Relaxed point defects in Ti2GeSi (P21/m)

Each is one defect in a periodic cell, named by the atoms that it adds and removes. Nearby atoms may have rearranged, and its site needn't be the most stable one. Unless it was free, the lattice is the bulk crystal's, which may come from another functional.

One interstitial P atom (Ge16PSi16Ti32), relaxed in r2SCAN with the lattice free:
65
Lattice="-10.0925 0 0.0333 -5.0182 -7.395 -6.6794 10.0365 0 13.3588" pbc="T T T"
Ti -4.379 -6.469 -5.584
Ti -9.424 -6.476 -5.548
Ge -4.188 -4.611 -3.68
Ge -9.238 -4.699 -3.583
Ge -5.846 -6.408 -3.097
Ge -10.907 -6.497 -2.968
Ti -3.218 -6.503 -2.09
Ti -3.22 -2.774 -2.064
Ti -8.21 -6.517 -2.029
Ti -8.245 -2.807 -2.028
Ti -10.713 -4.653 -1.067
Ti -5.681 -4.636 -1.11
Si -3.224 -4.617 -0.307
Si -8.267 -0.934 -0.254
Si -3.236 -0.934 -0.267
Si -8.284 -4.627 -0.25
Si -6.883 -6.466 0.309
Si -1.796 -6.486 0.287
Si -6.844 -2.788 0.311
Si -1.807 -2.786 0.285
Ti 0.649 -6.493 1.125
Ti -4.406 -2.786 1.131
Ti 0.639 -2.794 1.095
Ti -4.357 -6.305 1.215
Ti -1.851 -4.657 2.064
Ti -6.873 -4.634 2.112
Ti -6.856 -0.934 2.086
Ti -1.832 -0.934 2.078
Ge 0.846 -0.934 2.926
Ge 0.83 -4.651 2.999
Ge -4.227 -0.934 3.024
Ge -4.22 -4.563 3.096
Ge -0.827 -2.855 3.583
Ge -0.864 -6.466 3.698
Ge -5.889 -2.765 3.712
Ge -5.871 -6.437 3.768
Ti 1.799 -6.488 4.616
Ti 1.8 -2.76 4.589
Ti -3.227 -6.456 4.651
Ti -3.192 -2.746 4.651
Ti -0.649 -0.934 5.201
Ti -5.694 -4.61 5.612
Ti -0.662 -4.627 5.57
Ti -5.705 -0.934 5.593
Si -3.266 -4.635 6.43
Si 1.795 -4.646 6.372
Si -3.309 -0.934 6.434
Si 1.798 -0.934 6.41
Si -1.826 -6.475 6.99
Si 3.211 -6.476 6.964
Si -1.865 -2.796 6.989
Si 3.222 -2.777 6.967
P -0.448 -0.934 7.439
Ti 5.667 -2.77 7.804
Ti 0.661 -2.958 7.894
Ti 3.167 -4.605 8.743
Ti -1.855 -4.628 8.791
Ti 3.143 -0.934 8.772
Ti -2.007 -0.934 9.095
Ge 5.693 -0.934 9.737
Ge 0.816 -0.934 9.839
Ge -0.853 -2.826 10.448
Ge 4.154 -2.797 10.377
Ti -0.679 -0.934 12.304
Ti 4.357 -0.934 12.267
